Relaxed crystal structures

Na2Cd3O4 (Cm), relaxed in HSE06:
{"group": "Cm", "cell": {"a": 11.651, "b": 3.562, "c": 8.673, "beta": 127.13}, "sites": [["Na", "2a", 0, 0, 0], ["Na", "2a", 0.1801, 0, 0.8258], ["Cd", "2a", 0.3653, 0, 0.6513], ["Cd", "2a", 0.5613, 0, 0.4112], ["Cd", "2a", 0.7808, 0, 0.2124], ["O", "2a", 0.3551, 0, 0.3979], ["O", "2a", 0.5896, 0, 0.9193], ["O", "2a", 0.7689, 0, 0.6957], ["O", "2a", 0.9824, 0, 0.2367]]}

NaCdAs (Pnma), relaxed in HSE06:
{"group": "Pnma", "cell": {"a": 7.565, "b": 4.483, "c": 8.093}, "sites": [["Na", "4c", 0.0183, 0.25, 0.673], ["Cd", "4c", 0.1506, 0.25, 0.0743], ["As", "4c", 0.7811, 0.25, 0.11]]}

NaSbO2 (C2/c), relaxed in HSE06:
{"group": "C2/c", "cell": {"a": 7.456, "b": 8.189, "c": 5.491, "beta": 128.44}, "sites": [["Na", "4e", 0, 0.6019, 0.25], ["Sb", "4e", 0, 0.1035, 0.25], ["O", "8f", 0.2032, 0.9545, 0.241]]}

Na2Sn2O3 (R32), relaxed in HSE06:
{"group": "R32", "cell": {"a": 5.752, "c": 13.012}, "sites": [["Na", "3a", 0, 0, 0], ["Na", "3b", 0, 0, 0.5], ["Sn", "6c", 0, 0, 0.2511], ["O", "9d", 0.4085, 0, 0]]}

NaTlO (R-3m), relaxed in HSE06:
{"group": "R-3m", "cell": {"a": 3.714, "c": 29.118}, "sites": [["Na", "6c", 0, 0, 0.3038], ["Tl", "6c", 0, 0, 0.1073], ["O", "6c", 0, 0, 0.3892]]}

NaAg3O2 (Ibam), relaxed in HSE06:
{"group": "Ibam", "cell": {"a": 6.258, "b": 10.425, "c": 5.992}, "sites": [["Na", "4b", 0.5, 0, 0.25], ["Ag", "4c", 0, 0, 0], ["Ag", "8e", 0.25, 0.25, 0.25], ["O", "8j", 0.2841, 0.1105, 0]]}

Na4CdAs2 (R-3m), relaxed in HSE06:
{"group": "R-3m", "cell": {"a": 5.134, "c": 26.393}, "sites": [["Cd", "3a", 0, 0, 0], ["As", "6c", 0, 0, 0.0944], ["Na", "6c", 0, 0, 0.2073], ["Na", "6c", 0, 0, 0.4081]]}

NaSiO (P-3m1), relaxed in r2SCAN:
{"group": "P-3m1", "cell": {"a": 3.915, "c": 6.959}, "sites": [["Si", "2d", "1/3", "2/3", 0.0642], ["O", "2d", "1/3", "2/3", 0.3018], ["Na", "2d", "1/3", "2/3", 0.6345]]}

Na3AuO (Pm-3m), relaxed in HSE06:
{"group": "Pm-3m", "cell": {"a": 4.579}, "sites": [["Au", "1a", 0, 0, 0], ["O", "1b", 0.5, 0.5, 0.5], ["Na", "3c", 0, 0.5, 0.5]]}

Na4Cd2As2O (I4/mmm), relaxed in HSE06:
{"group": "I4/mmm", "cell": {"a": 4.494, "c": 18.368}, "sites": [["O", "2a", 0, 0, 0], ["Na", "4c", 0, 0.5, 0], ["Na", "4e", 0, 0, 0.1199], ["Cd", "4d", 0, 0.5, 0.25], ["As", "4e", 0, 0, 0.3423]]}
